Relaxed structures from a DFT study of the aqueous cleavage of the Si-O bond of Si(OSiH3)2F-OSiH3 (a cluster model of SiO2) by HF2⁻ with NH4⁺; 3 further explicit waters, its parts already together

They can include metastable forms and fragments. Learned potentials proposed many of the starting structures.

The reactants' complex (3 F, 20 H, 1 N, 6 O and 4 Si atoms, singlet), relaxed in B3LYP-D4 in a continuum of water:
34
pbc="F F F"
F -1.663 -3.291 -0.26
Si -1.348 -1.713 -0.288
O -1.636 -1.192 1.219
Si -2.532 -0.072 2.065
O 0.191 -1.552 -0.686
Si 1.774 -1.94 -0.925
O -2.356 -1.082 -1.362
Si -2.846 0.113 -2.393
F 3.531 1.864 -1.526
F 3.684 1.725 0.747
N 1.242 1.032 1.771
O 1.086 1.291 -2.392
O -0.656 1.363 -0.3
O 0.933 -1.723 2.551
H -3.46 0.624 1.149
H -1.608 0.887 2.707
H -3.291 -0.806 3.102
H 2.617 -0.932 -0.251
H 2.04 -3.285 -0.364
H 2.047 -1.944 -2.38
H -1.7 0.606 -3.187
H -3.468 1.218 -1.632
H -3.851 -0.495 -3.295
H 3.616 1.795 -0.393
H 2.19 1.272 1.402
H 1.217 0.045 2.1
H 0.528 1.166 1.018
H 1.019 1.649 2.557
H 0.883 1.929 -3.092
H 2 1.517 -2.092
H -0.047 1.379 -1.083
H -1.073 2.236 -0.288
H -0.008 -1.757 2.301
H 0.946 -1.926 3.499

The products' complex (3 F, 20 H, 1 N, 6 O and 4 Si atoms, singlet), relaxed in B3LYP-D4 in a continuum of water:
34
pbc="F F F"
F 3.045 -0.123 -1.282
Si 2.328 0.513 0.151
O 1.511 1.658 -0.739
Si 1.406 1.967 -2.361
O 1.632 -0.971 0.477
Si 1.599 -2.38 -0.402
O -1.671 -0.201 -0.853
Si -2.131 -0.373 -2.431
F 3.835 0.835 0.707
F 1.682 1.145 1.579
N -1.025 2.092 0.626
O -2.056 -2.061 0.989
O -1.133 1.256 3.328
O -0.066 -1.184 2.645
H 2.708 2.415 -2.906
H 0.413 3.058 -2.504
H 0.929 0.781 -3.108
H 0.767 -3.326 0.377
H 2.959 -2.948 -0.553
H 0.985 -2.17 -1.732
H -3.53 -0.865 -2.524
H -1.249 -1.32 -3.156
H -2.029 0.97 -3.044
H -0.759 0.355 3.176
H -1.372 1.284 0.063
H -0.035 2.232 0.372
H -1.103 1.863 1.643
H -1.567 2.933 0.409
H -1.833 -2.95 0.674
H -1.814 -0.946 -0.198
H -1.357 -1.841 1.654
H -2.033 1.104 3.656
H 0.627 -1.037 1.958
H 0.337 -1.765 3.308

An intermediate (3 F, 20 H, 1 N, 6 O and 4 Si atoms, singlet), relaxed in B3LYP-D4 in a continuum of water:
34
pbc="F F F"
F 0.311 0.429 -0.833
Si -0.293 0.57 0.764
O -1.789 0.979 0.137
Si -3.211 1.411 0.878
O 0.058 -1.044 1.036
Si -0.094 -1.97 2.407
O 0.843 1.729 1.096
Si 1.243 2.606 2.433
F -0.935 0.704 2.38
F -0.735 -2.062 -2.94
N -1.891 0.429 -2.659
O 2.965 0.704 -1.387
O 3.251 -1.994 -1.705
O 0.707 -2.584 -1.139
H -4.162 1.691 -0.225
H -3.04 2.633 1.696
H -3.745 0.31 1.71
H 0.442 -3.304 2.048
H -1.512 -2.112 2.809
H 0.701 -1.41 3.523
H 1.642 1.725 3.557
H 2.398 3.455 2.055
H 0.124 3.479 2.863
H -0.067 -2.293 -2.122
H -2.859 0.43 -2.995
H -1.861 0.669 -1.645
H -1.353 1.126 -3.185
H -1.466 -0.513 -2.799
H 2.016 0.695 -1.141
H 3.42 1.06 -0.608
H 3.243 -1.006 -1.621
H 3.499 -2.17 -2.626
H 0.492 -1.981 -0.385
H 1.659 -2.391 -1.379
